Relaxed surfaces of YAu (Pm-3m)

Miller indices refer to the conventional cell with roughly a = 3.6 Å. A slab's termination, or an adsorbate's site, needn't be the most stable one. Unless it was free, the lattice is the bulk crystal's, which may come from another functional.

A (110) slab (6 Au and 6 Y atoms), relaxed in r2SCAN:
12
Lattice="3.5853 0 0 0 5.0704 0 0 0 27.9761" pbc="T T F"
Y 0 0 7.599
Au 1.793 2.535 7.874
Au 1.793 0 10.004
Y 0 2.535 10.222
Y 0 0 12.684
Au 1.793 2.535 12.831
Au 1.793 0 15.145
Y 0 2.535 15.293
Y 0 0 17.754
Au 1.793 2.535 17.972
Au 1.793 0 20.102
Y 0 2.535 20.377

A (211) slab (11 Au and 11 Y atoms), relaxed in r2SCAN:
22
Lattice="5.0704 0 0 0 6.21 0 0 0 29.9371" pbc="T T F"
Y 0 0.19 7.741
Au 0 3.265 7.916
Au 2.535 0.821 9.145
Y 2.535 4.064 9.053
Y 0 2.129 10.625
Au 0 5.334 10.561
Au 2.535 3.11 11.998
Y 2.535 6.17 12.03
Au 0 0.977 13.485
Y 0 4.123 13.526
Y 2.535 2.07 14.969
Au 2.535 5.175 14.969
Y 0 0.017 16.411
Au 0 3.162 16.453
Au 2.535 1.03 17.939
Y 2.535 4.18 17.907
Y 0 2.011 19.312
Au 0 5.016 19.376
Au 2.535 3.319 20.792
Y 2.535 0.076 20.884
Au 0 0.875 22.021
Y 0 3.95 22.196

A (111) slab (16 Au and 16 Y atoms), relaxed in r2SCAN:
32
Lattice="5.0704 0 0 0 8.7822 0 0 0 31.8599" pbc="T T F"
Au 0 0.009 8.045
Y 2.535 7.32 8.633
Y 0 2.913 8.751
Au 2.535 1.534 9.739
Au 0 5.782 9.769
Y 2.535 4.391 10.765
Y 0 8.769 10.828
Au 2.535 7.313 11.579
Au 0 2.915 11.744
Y 2.535 1.459 12.823
Y 0 5.846 12.834
Au 2.535 4.367 13.827
Au 0 0.013 13.982
Y 0 2.933 14.908
Y 2.535 7.307 14.854
Au 2.535 1.436 15.885
Au 0 5.883 15.975
Y 0 0.012 17.006
Y 2.535 4.386 16.952
Au 2.535 7.306 17.878
Au 0 2.951 18.033
Y 2.535 1.473 19.026
Y 0 5.859 19.037
Au 2.535 4.404 20.116
Au 0 0.006 20.281
Y 2.535 7.332 21.032
Y 0 2.928 21.095
Au 2.535 1.537 22.091
Au 0 5.784 22.121
Y 2.535 4.406 23.109
Y 0 8.781 23.226
Au 2.535 7.309 23.815

A (221) slab (26 Au and 26 Y atoms), relaxed in r2SCAN:
52
Lattice="8.017 0 0 -3.2068 9.6205 0 0 0 30.8364" pbc="T T F"
Au 1.002 0.339 7.992
Y 1.516 3.229 8.335
Y -0.085 7.933 8.346
Au 3.883 1.281 9.012
Au 2.239 6.095 9.018
Y 4.885 4.303 9.328
Y 3.259 9.09 9.266
Au -0.762 2.501 10.131
Au -2.339 7.15 10.129
Y 1.615 0.543 10.731
Y 0.014 5.345 10.773
Au 2.573 3.506 11.045
Au 0.932 8.352 11.073
Y 4.838 1.607 11.807
Y 3.215 6.42 11.814
Au 3.945 9.322 12.223
Au 5.519 4.52 12.311
Y -0.014 2.663 13.065
Y -1.613 7.483 13.059
Au 2.399 0.795 13.737
Au 0.78 5.611 13.726
Y 3.2 3.737 14.178
Y 1.617 8.557 14.18
Au 5.575 1.865 14.855
Au 3.99 6.669 14.852
Y 0 0 15.418
Y -1.603 4.81 15.418
Au 0.82 2.951 15.984
Au -0.764 7.756 15.981
Y 3.193 1.063 16.656
Y 1.61 5.884 16.659
Au 4.03 4.01 17.11
Au 2.411 8.825 17.099
Y 6.423 2.137 17.777
Y 4.824 6.957 17.772
Au -0.708 5.1 18.526
Au 0.865 0.299 18.614
Y 1.595 3.2 19.022
Y -0.028 8.013 19.029
Au 3.878 1.268 19.764
Au 2.237 6.115 19.792
Y 4.796 4.276 20.063
Y 3.195 9.077 20.106
Au 7.15 2.47 20.708
Au 5.573 7.119 20.706
Y -0.075 5.318 21.508
Y 1.552 0.53 21.57
Au 2.571 3.526 21.819
Au 0.927 8.34 21.824
Y 4.896 1.687 22.49
Y 3.294 6.392 22.501
Au 3.808 9.281 22.845
